Relaxed structures from a DFT study of randomly placed interstitial C atoms in CoSi2 (Fm-3m); 12.1 per 100 lattice sites, begun on the site that a DFT search chose

They can include metastable forms, forms that only their symmetry keeps from distorting, and reference structures, such as a clean host or a free molecule. Many lattices were held, and may come from another functional. Learned potentials proposed many of the starting structures, and made any amorphous part.

A periodic cell (25 C, 69 Co and 138 Si atoms), relaxed in PBEsol with the lattice free:
232
Lattice="5.2856 -8.3187 8.2398 -10.7482 -8.3992 -2.7119 8.003 -8.2748 -10.9912" pbc="T T T"
Si -1.408 -15.29 -12.516
Co -0.132 -16.672 -11.085
Co -2.747 -13.881 -11.085
Co 5.191 -10.929 -10.988
Co 2.665 -14.061 -10.933
Si -1.478 -15.313 -10.008
Si 3.568 -12.039 -9.985
Si 0.976 -13.077 -9.76
Si -1.524 -17.91 -9.72
Si -4.055 -15.262 -9.717
Si -1.45 -12.582 -9.69
Si 6.514 -12.437 -9.681
C 1.798 -11.486 -9.732
Si 6.637 -9.627 -9.661
Si 1.107 -18.001 -9.62
Si 1.271 -15.508 -9.629
Si 4.021 -9.635 -9.474
Si 3.923 -15.567 -9.449
C 3.688 -13.658 -9.13
Co -5.402 -13.88 -8.401
Co -2.755 -16.515 -8.254
Co 5.401 -14.109 -8.306
Co -2.629 -11.214 -8.321
Co 7.934 -11 -8.346
Co -0.377 -19.154 -8.195
Co 2.529 -16.822 -8.22
C -1.441 -15.268 -8.221
Co -0.112 -14.031 -8.156
Co 5.326 -8.294 -8.23
Co 2.786 -11.056 -8.03
Si 1.432 -20.24 -7.594
Si 3.546 -13.172 -7.284
Si -4.018 -12.573 -7.228
Si 6.296 -12.331 -7.154
Si -6.837 -12.57 -7.035
Si 3.93 -18.216 -6.905
Si 1.233 -15.449 -6.855
Si 6.589 -15.409 -6.922
Si -4.113 -15.18 -6.888
Si 1.218 -12.629 -6.902
Si -1.374 -12.52 -6.851
C 4.403 -11.596 -6.908
Si 6.716 -9.548 -6.903
Si 1.141 -17.956 -6.793
Si 3.961 -15.606 -6.825
Si -1.326 -9.932 -6.842
Si 4.054 -9.683 -6.826
Si -1.501 -17.875 -6.72
Si 1.352 -9.837 -6.746
Si 1.346 -7.023 -6.705
Si 4.138 -7.241 -6.607
Si -1.42 -15.232 -6.428
Si 8.758 -12.021 -6.449
C 1.317 -20.982 -5.954
Co -5.408 -11.313 -5.834
Co 2.564 -19.559 -5.597
Co 5.3 -16.89 -5.553
Co 2.577 -14.205 -5.569
Co 7.672 -13.679 -5.498
Co -0.006 -11.26 -5.45
Co 5.444 -10.884 -5.463
Co 2.71 -8.412 -5.466
Co -0.122 -16.666 -5.36
Co -2.799 -13.802 -5.42
C -4.144 -12.478 -5.394
C -6.279 -9.634 -5.34
Co -2.654 -8.727 -5.339
Si -4.689 -9.224 -4.485
Si 6.866 -15.747 -4.446
Si 1.17 -12.807 -4.377
C 8.696 -16.234 -4.267
Si 9.5 -14.613 -4.266
Si 6.584 -20.951 -4.184
Si 3.95 -18.276 -4.173
Si 1.272 -18.109 -4.158
Si 3.988 -15.622 -4.19
Si -6.641 -12.594 -4.157
Si 1.327 -9.843 -4.189
Si 6.731 -9.438 -4.153
Si 3.929 -20.882 -4.15
Si 6.497 -18.238 -4.071
Si 1.326 -15.468 -4.118
Si 12.003 -15.126 -4.117
C 6.515 -13.936 -4.1
Si -9.464 -9.703 -4.1
Si 4.143 -9.546 -4.09
Si 4.076 -6.838 -4.141
C 0.902 -5.691 -4.114
Si 1.289 -20.725 -4.025
Si 9.095 -18.061 -4.007
Si -1.435 -17.925 -4.017
Si -4.077 -15.264 -4.016
Si -1.32 -12.569 -4.002
Si 9.315 -12.122 -3.998
C -3.131 -10.049 -3.98
Si -1.221 -9.954 -3.985
Si -1.399 -15.247 -3.943
Si 6.517 -12.069 -3.903
Si 1.599 -7.361 -3.926
Si 3.545 -13.246 -3.815
C 4.526 -11.621 -3.758
Si -4.018 -6.94 -3.848
Si -7.039 -9.591 -3.693
Si -0.839 -6.401 -3.692
Si -3.911 -12.725 -3.638
Co 2.828 -10.892 -2.872
Co 2.621 -5.535 -2.876
Co -2.739 -5.284 -2.948
Co 2.688 -16.899 -2.816
Co -0.006 -8.497 -2.761
Co 5.396 -8.102 -2.78
Co 5.318 -19.64 -2.728
Co -0.076 -19.343 -2.734
Co -2.757 -16.574 -2.654
Co 5.416 -14.225 -2.656
Co -5.439 -13.957 -2.659
Co 0.04 -13.959 -2.745
Co 10.649 -13.597 -2.672
C 2.024 -12.842 -2.714
Co -8.087 -11.22 -2.733
Co 7.952 -10.849 -2.68
Co 7.773 -16.83 -2.617
Co -2.711 -11.225 -2.606
Co -5.525 -8.389 -2.59
C -0.54 -6.798 -1.859
Si 4.587 -12.213 -1.842
Si 1.157 -15.572 -1.617
Si 1.658 -3.984 -1.594
Si -1.782 -3.666 -1.647
Si 1.255 -20.793 -1.49
Si 1.38 -9.725 -1.536
Si 4.004 -9.416 -1.489
Si -1.449 -20.544 -1.396
Si 3.973 -18.18 -1.367
Si 1.306 -18.102 -1.383
Si 6.478 -18.083 -1.35
Si -1.414 -17.944 -1.411
Si 12.027 -15.234 -1.424
Si -6.784 -12.62 -1.437
Si 9.339 -12.116 -1.41
Si -9.446 -9.783 -1.443
Si 1.365 -6.922 -1.436
Si 4.011 -6.826 -1.4
C -0.112 -4.178 -1.357
Si -4.142 -4.122 -1.384
Si 4.055 -15.601 -1.334
Si -4.143 -15.294 -1.275
Si -1.417 -15.21 -1.338
Si -1.307 -12.586 -1.302
Si -4.126 -9.98 -1.256
Si -1.324 -9.838 -1.283
Si 6.643 -9.414 -1.346
Si -6.813 -6.998 -1.345
C 6.506 -13.886 -1.247
Si -4.119 -12.568 -1.181
Si 6.826 -11.97 -1.187
Si -6.78 -9.881 -1.248
C -3.554 -5.883 -1.225
C 8.769 -16.108 -1.056
Si 1.862 -12.127 -1.035
Si -4.348 -7.528 -1.022
Si 6.941 -15.672 -0.856
Si 9.733 -14.573 -0.919
Si -2.004 -6.786 -0.796
C 2.449 -14.81 -0.626
C 3.574 -12.203 -0.298
Co 5.208 -10.81 -0.082
Co 2.612 -8.242 -0.121
Co -0.124 -5.584 -0.092
Co -0.035 -16.662 -0.005
Co -2.772 -13.939 0.044
Co 0.091 -11.268 -0.003
Co 7.685 -13.531 0.094
Co -5.54 -11.249 0.146
Co 5.301 -16.872 0.164
Co -2.767 -8.63 0.155
Co 3.174 -13.933 0.685
C 9.456 -13.942 0.839
Si 1.294 -9.659 0.948
Si -7.497 -12.18 0.973
Si -1.448 -18.053 1.119
Si 1.22 -4.174 1.11
Si 1.365 -18.145 1.19
Si 1.233 -6.958 1.226
C 0.166 -15.364 1.318
Si -1.341 -12.572 1.341
Si 3.957 -9.451 1.342
Si 3.936 -6.908 1.346
Si -4.133 -15.374 1.398
Si -1.639 -15.28 1.396
Si -3.964 -12.615 1.436
Si 6.511 -12.133 1.382
Si -1.355 -9.934 1.386
Si 6.602 -9.517 1.355
Si 1.342 -12.525 1.519
Si 4.024 -12.002 1.52
Si -4.095 -9.948 1.478
Si -1.32 -7.16 1.453
Si 4.2 -15.67 1.785
C -5.822 -12.457 1.784
Si 1.84 -15.182 1.91
Co 5.165 -13.675 2.488
Co 2.511 -5.681 2.595
Co -0.029 -14.011 2.721
Co -2.669 -11.283 2.738
Co 7.914 -10.958 2.687
C 1.324 -9.601 2.736
Co -2.7 -16.716 2.773
Co -5.37 -14.094 2.75
Co 2.57 -10.883 2.768
Co -0.028 -8.437 2.768
Co 5.245 -8.255 2.803
C 1.549 -3.981 2.923
Si 1.178 -12.406 4.033
Si 6.578 -12.202 4.026
Si -4.083 -15.362 4.113
Si -3.963 -12.631 4.116
Si -1.389 -12.617 4.122
Si 3.849 -12.196 4.054
Si -1.426 -9.903 4.083
Si 6.608 -9.584 4.13
Si 3.836 -6.856 4.101
Si 1.169 -6.767 4.094
Si -1.44 -15.269 4.202
Si 3.898 -9.491 4.224
Si 1.175 -9.65 4.522
Co -2.758 -13.953 5.491
Co -0.108 -11.197 5.516
Co 5.266 -11.006 5.513
Co 2.45 -8.15 5.581
Si 3.816 -9.51 6.896
Co 5.254 -8.309 8.187

A periodic cell (25 C, 69 Co and 138 Si atoms), relaxed in PBEsol with the lattice free:
232
Lattice="8.1007 8.0558 -5.4718 -10.9474 8.1648 -2.7919 0.0168 8.1481 13.8416" pbc="T T T"
Si -1.576 14.757 -6.916
Si -4.257 14.915 -6.772
C -4.135 12.128 -5.479
Co -2.829 13.42 -5.488
Co 0.087 10.715 -5.434
C 4.048 9.262 -5.318
Si -1.735 17.095 -4.497
Si -1.381 12.072 -4.174
Si -1.459 14.704 -4.178
Si 1.3 14.812 -4.198
C -0.093 9.423 -4.082
Si 4.024 12.128 -4.108
Si 1.404 12.162 -4.123
Si 1.696 9.32 -4.049
Si 6.842 9.348 -4.019
Si -6.719 9.442 -3.964
Si -6.932 12.287 -4.022
Si -4.203 14.843 -4.048
Si 4.052 6.762 -3.938
Si -4.235 9.499 -3.934
Si -1.811 9.167 -3.79
Si -4.174 12.188 -3.687
Si 4.329 9.591 -3.596
Co -0.062 13.536 -2.811
Co -2.885 16.26 -2.805
Co -0.018 8.051 -2.655
Co 2.687 10.713 -2.66
Co -8.188 10.845 -2.719
Co 2.669 5.417 -2.611
Co -5.459 8.114 -2.593
Co -2.771 10.788 -2.63
Co -5.567 13.548 -2.644
Co 5.418 8.037 -2.538
Si 0.823 11.572 -1.808
Si -1.825 12.593 -1.712
Si 3.962 12.14 -1.563
Si -1.414 15.032 -1.625
Si -1.483 17.617 -1.601
Si -9.569 9.398 -1.547
C -0.956 11.001 -1.508
Si -6.871 9.47 -1.35
Si -6.915 12.184 -1.356
Si 1.357 14.842 -1.45
Si -4.262 15 -1.444
Si -4.215 17.633 -1.391
Si -4.064 4.038 -1.279
Si -1.41 3.988 -1.299
Si 1.297 4.147 -1.273
Si -6.763 6.725 -1.304
Si -4.086 6.76 -1.315
Si -4.11 9.425 -1.28
Si -1.435 6.637 -1.241
Si 1.34 6.739 -1.248
Si 4.028 6.726 -1.214
Si -1.35 9.226 -1.225
Si 1.42 9.288 -1.172
Si 6.654 9.465 -1.24
Si -4.252 12.227 -1.242
Si 4.014 9.372 -1.149
C 0.775 13.061 -0.738
Co -2.844 13.757 -0.192
Co 0.109 16.169 -0.185
Co -8.245 8.006 -0.124
Co -2.733 2.591 0.026
Co -5.375 5.38 0.005
Co -0.07 5.366 0.046
Co -2.731 8.079 0.035
Co -5.49 10.782 -0.024
Co -5.487 16.277 0.007
Co 5.291 10.858 0.132
Co 2.597 13.479 0.051
Co -2.852 18.95 0.106
Co 2.686 8.059 0.188
C 3.873 12.182 0.242
C -1.579 17.251 0.215
Co -0.035 10.728 0.285
Si -0.771 13.088 0.545
Si 1.774 17.259 0.774
Si -1.941 15.592 1.012
Si -6.898 9.407 1.232
Si -3.936 12.139 1.222
Si -6.765 12.193 1.171
Si -4.107 9.472 1.29
C -9.571 10.759 1.275
Si -6.767 14.697 1.273
Si -4.175 14.941 1.265
Si -1.39 4.01 1.389
Si 1.355 4.052 1.368
Si -1.414 6.701 1.413
Si 1.266 6.711 1.434
Si -4.094 6.761 1.358
Si -1.401 9.333 1.437
C -0.366 14.747 1.376
Si 1.495 14.876 1.419
Si 4.054 6.719 1.461
Si 4.036 9.373 1.492
C -1.295 11.513 1.516
Si -4.34 17.705 1.495
Si 1.344 9.387 1.557
Si 6.684 12.13 1.58
Si 4.027 14.742 1.559
Si 1.485 12.005 1.7
Si -1.61 20.4 1.671
Si -1.686 17.962 1.88
Si 4.191 11.903 1.986
Co -8.286 10.999 2.547
Co -5.233 13.456 2.517
C 1.254 17.616 2.496
Co -5.477 8.136 2.61
Co -2.777 5.383 2.705
Co -2.598 10.832 2.664
Co -0.002 2.704 2.764
Co 2.665 5.415 2.778
Co -0.139 8.053 2.793
Co 0.076 13.557 2.871
Co 2.598 16.283 2.876
Co 0.005 18.984 2.946
Co 5.374 13.488 2.991
Co -2.92 16.415 2.955
Co -2.785 21.792 3.039
Co 2.694 10.682 3.092
Si -6.505 12.049 3.596
Si -6.937 9.539 3.765
C -8.097 12.885 3.769
C -8.092 14.332 3.834
Si -4.105 9.457 3.861
Si -3.796 14.536 3.879
Si -6.307 15.091 3.85
Si 1.131 4.375 4.04
Si -4.162 6.758 3.996
Si 3.841 8.928 3.955
Si -3.941 12.112 3.953
Si -9.885 12.191 3.975
Si -1.486 4.059 4.07
Si -1.538 6.753 4.143
Si 1.161 6.76 4.085
Si -1.334 14.932 4.063
C -4.712 16.11 4.145
Si 1.151 9.326 4.161
Si -1.442 9.429 4.172
Si -1.301 12.154 4.161
Si 3.977 14.901 4.237
Si -4.17 17.899 4.234
Si -4.172 20.468 4.19
Si 1.295 12.184 4.281
Si 6.786 12.217 4.309
Si 1.366 14.85 4.264
Si 6.759 14.844 4.278
Si -1.381 17.6 4.307
Si 1.392 17.599 4.39
Si -1.446 20.421 4.392
Si 4.016 12.298 4.48
Si -6.681 18.03 4.606
C 3.688 10.46 4.933
C -1.629 22.492 4.918
Co -5.549 11 5.167
Co -0.261 5.395 5.503
Co 2.649 7.764 5.46
Co -2.895 8.081 5.49
Co -0.041 10.766 5.545
Co -8.629 13.415 5.547
Co -2.732 13.514 5.545
Co 0.037 16.237 5.537
Co 5.348 16.186 5.55
Co 2.621 13.541 5.636
Co -2.747 18.982 5.644
Co -2.933 24.237 5.633
C -4.549 9.346 5.68
Co 2.695 18.955 5.667
Co 5.45 11.017 5.75
Co -5.74 16.4 5.837
Co -0.012 21.615 5.756
C 3.155 9.55 5.965
Si -7.146 12 6.366
Si -4.641 12.533 6.441
Si -7.005 14.648 6.453
Si -1.221 14.77 6.598
Si -4.105 20.507 6.601
Si 4.027 17.491 6.73
Si -9.643 14.941 6.784
Si -4.216 14.992 6.824
Si -0.96 17.705 6.821
Si 1.021 6.714 6.851
Si -1.528 6.773 6.898
Si -1.331 9.393 6.865
Si 1.336 9.521 6.856
Si -1.21 12.133 6.917
Si 4.024 14.839 6.91
Si 1.318 12.221 7.01
Si 1.354 14.88 6.972
Si 6.573 14.876 6.986
Si 1.476 17.518 7.003
C -2.697 17.633 7.03
Si 3.977 12.354 7.137
Si -6.751 17.999 7.059
Si -1.276 20.251 7.095
Si 1.353 20.278 7.11
Si -4.451 17.525 7.244
Si -3.749 9.286 7.28
C -3.042 12.363 7.296
C -6.79 12.329 8.142
Co -7.557 16.058 8.099
Co -0.032 8.091 8.244
Co -5.695 13.795 8.249
Co -2.517 10.73 8.341
C -1.521 15.016 8.349
Co 2.739 16.123 8.333
Co -0.08 13.617 8.364
Co 5.348 13.624 8.432
Co -2.893 16.313 8.404
Co 2.599 11.012 8.513
Co -5.471 19.084 8.533
Si -3.677 12.813 8.965
Si -9.535 15.624 9.031
Si 0.965 9.675 9.394
Si -1.424 9.421 9.736
Si -4.039 9.586 9.7
Si -1.278 12.087 9.8
Si 1.26 12.326 9.827
Si 1.436 14.867 9.794
Si -4.216 15.035 9.787
Si 4.046 12.353 9.851
Si -6.82 14.955 9.923
Si -6.781 12.306 9.983
Si -1.225 14.686 10.098
C 2.488 9.617 10.361
C -4.19 12.148 10.578
Co -2.81 13.468 11.082
Co -0.099 10.793 11.175
Si 1.906 10.052 12.064
C 0.435 8.993 12.187
Si -1.419 9.381 12.464

A periodic cell (25 C, 69 Co and 138 Si atoms), relaxed in PBEsol with the lattice free:
232
Lattice="10.885 -2.753 8.3164 2.671 13.6551 0.0309 -5.3623 2.7656 13.7575" pbc="T T T"
Si 1.25 4.112 1.242
Si 1.355 6.741 1.246
Si 1.439 9.567 1.527
Si 3.981 12.347 1.546
Si 1.223 1.354 1.867
Co 2.74 5.221 2.717
Co -0.108 2.864 2.829
Co 2.721 10.946 2.843
Co 2.58 0.009 2.93
C 1.206 4.139 3.124
Si 2.131 7.173 3.635
Si 4.572 6.186 3.747
C 6.394 5.854 3.939
C 3.867 7.881 3.968
Si 1.351 9.693 4.089
Si 3.89 1.323 4.213
Si -1.406 1.479 4.184
Si 6.742 9.724 4.204
Si 4.119 9.752 4.166
Si 1.384 12.265 4.212
Si 6.723 12.387 4.218
C 0.452 6.948 4.318
Si 3.977 12.359 4.311
Si 1.265 1.427 4.407
Si 4.094 3.86 4.367
Si 1.776 4.477 4.81
Co -0.228 5.751 5.52
Co 5.29 0.125 5.632
Co 5.494 5.283 5.648
Co 2.95 8.247 5.628
Co 0.005 10.864 5.566
Co 5.331 10.981 5.59
Co 2.728 2.622 5.707
Co 8.23 8.174 5.705
Co 2.611 13.693 5.662
C 1.502 5.393 6.389
Si 1.367 9.411 6.514
Si 9.591 9.59 6.738
C 6.619 10.729 6.834
Si 6.658 -1.301 6.888
Si 9.485 1.317 6.933
Si 9.509 4.008 6.867
Si 1.482 11.929 6.901
Si 1.359 1.298 7.03
Si 4.081 1.437 7.045
Si 6.752 1.386 6.976
Si -1.292 1.83 6.977
Si 4.18 4.046 7.025
Si 6.891 4.006 6.977
Si -1.246 4.299 6.995
Si 6.838 6.606 6.95
Si 4.228 6.732 6.962
Si 9.491 6.761 7.02
Si 1.625 7.064 7.048
Si 4.03 12.271 7.02
Si 6.687 12.558 6.977
C 1.318 13.707 6.951
Si -1.301 6.934 7.099
Si 4.22 9.461 7.071
Si 6.937 9.015 7.224
Si 1.606 3.776 7.252
Co 7.941 10.858 8.147
Co 10.844 -2.694 8.321
Co 8.12 -0.074 8.326
Co 10.835 2.671 8.285
Co 5.51 2.761 8.35
Co 2.763 5.447 8.302
Co 8.256 5.376 8.332
Co 10.981 8.243 8.281
C 1.461 9.539 8.291
Co 0.102 13.641 8.311
Co 2.666 -0.015 8.353
Co 0.041 2.802 8.401
Co 5.462 7.988 8.437
Co 0.164 8.19 8.378
Co 2.775 10.842 8.392
C 9.717 9.967 8.529
Si 9.907 11.609 9.342
Si 4.094 1.388 9.522
C 6.746 -0.296 9.611
Si 9.463 1.375 9.642
Si 6.657 12.112 9.588
Si -1.253 1.389 9.717
Si 1.355 1.352 9.678
Si 6.817 1.549 9.68
Si 9.559 4.031 9.664
Si 1.404 4.131 9.706
Si 4.166 4.1 9.67
Si 6.86 4.124 9.697
Si -1.25 4.167 9.732
Si 6.887 6.709 9.737
Si 9.593 6.671 9.728
Si -1.29 9.415 9.747
Si 4.162 9.391 9.726
Si 4.102 12.201 9.706
Si -1.17 15.078 9.652
Si 9.552 -1.369 9.826
Si 1.444 6.748 9.773
Si 4.114 6.707 9.759
Si -1.208 6.824 9.771
Si 6.844 9.392 9.776
Si 12.346 9.556 9.792
Si 1.352 12.21 9.772
Si -1.217 12.358 9.775
Si 9.811 9.13 10.13
Si 1.404 9.491 10.072
Co 5.35 -0.197 10.789
Co 2.791 2.71 10.932
Co 8.189 2.738 11.02
Co -2.629 2.793 10.975
Co -2.697 8.122 11.038
Co 5.443 10.781 11.045
Co 5.522 5.386 11.102
Co 11.061 5.389 11.09
Co 8.212 8.048 11.142
Co 2.784 8.095 11.117
Co -0.053 10.85 11.105
Co 2.713 13.613 11.074
Co 0.089 5.472 11.198
Co 10.996 10.786 11.2
Si 3.803 1.053 11.905
Si -4.083 4.165 12.04
Si 9.283 11.837 11.962
Si 1.823 4.198 12.128
Si 1.329 1.436 12.313
Si 9.455 4.175 12.296
Si 4.097 9.469 12.34
Si 6.806 12.1 12.278
Si -1.38 15.229 12.306
Si 4.342 3.925 12.398
Si -1.506 4.114 12.392
Si -1.43 6.749 12.412
Si 4.143 6.724 12.403
Si -1.385 9.359 12.388
Si 6.805 9.422 12.407
C -1.338 11.269 12.368
Si 4.373 12.224 12.404
C 2.568 12.323 12.359
Si 1.234 15.02 12.373
Si 6.927 4.065 12.457
Si 6.845 6.741 12.495
Si 1.501 6.801 12.491
Si 9.563 6.758 12.475
Si 1.36 9.422 12.473
Si 0.771 12.344 12.533
Si 9.42 1.51 12.581
C 7.394 1.851 12.597
Si 9.516 9.417 12.607
Si -1.953 12.952 12.75
Si 6.131 0.525 12.764
C 0.236 4.357 12.955
C 4.579 1.182 13.538
C 9.394 12.601 13.625
Co -0.024 8.096 13.693
Co 2.596 11.001 13.655
Co 5.524 13.665 13.716
Co -0.182 2.586 13.763
C -4.137 4.116 13.837
Co 2.926 5.258 13.763
Co -2.833 5.403 13.757
Co 8.298 5.392 13.837
Co 5.357 8.195 13.826
Co -2.6 10.797 13.773
Co 8.101 10.976 13.83
Co -0.16 13.868 13.83
Co 5.806 2.713 13.882
Co 8.225 0.177 13.991
Si 0.812 4.448 14.753
Si 1.327 1.337 14.857
C 2.525 3.846 14.931
Si 3.78 9.517 14.876
Si 6.352 9.887 14.868
Si -1.407 6.738 14.982
Si -1.334 9.408 15.038
Si 1.216 9.611 14.983
Si 4.011 12.416 15.039
Si 4.414 4.006 15.144
Si 1.18 6.847 15.129
Si 3.778 6.804 15.118
C 5.562 6.964 15.23
Si 1.293 12.417 15.171
Si 4.347 1.302 15.342
Si -1.541 4.022 15.282
Si 7.024 4.053 15.272
Si 9.681 6.744 15.258
Si -1.307 12.418 15.26
Si 6.722 12.388 15.252
Si 1.208 15.081 15.263
Si 7.28 6.594 15.353
Si 9.756 9.364 15.412
Si 9.565 12.308 15.445
Si 7.012 1.432 15.474
C 7.988 9.775 15.649
Co 2.849 2.61 16.241
Co 2.541 8.071 16.401
Co -0.15 5.493 16.485
Co 5.514 5.491 16.5
Co -0.003 10.985 16.453
Co 5.225 11.12 16.5
Co 2.67 13.734 16.51
Co 5.545 -0.054 16.643
C 1.311 1.425 16.702
Co 8.311 2.798 16.738
C 3.577 9.864 16.653
Co 8.335 7.994 16.752
Si 7.219 10.179 17.314
Si 1.982 10.181 17.578
Si 4.281 1.374 17.949
Si 6.911 1.365 17.915
Si 6.901 4.076 17.947
Si 4.346 4.17 17.916
Si 1.397 6.74 17.891
Si 4.037 6.806 17.914
C 6.851 8.494 17.939
Si 6.619 12.497 17.912
C 2.602 3.619 18.009
Si 0.965 4.366 18.036
Si 6.877 6.612 18.008
Si 4.047 12.529 17.972
Si 4.417 9.808 18.27
Si 1.785 1.963 18.362
Co 8.146 11.202 19.123
Co 5.509 2.783 19.249
Co 5.515 8.112 19.221
Co 2.738 5.38 19.277
Co 5.461 13.835 19.333
Si 6.563 9.867 20.116
Si 6.789 4.113 20.636
Si 6.85 12.507 20.613
Si 4.117 1.467 20.666
Si 6.823 6.75 20.673
C 7.266 9.829 21.802
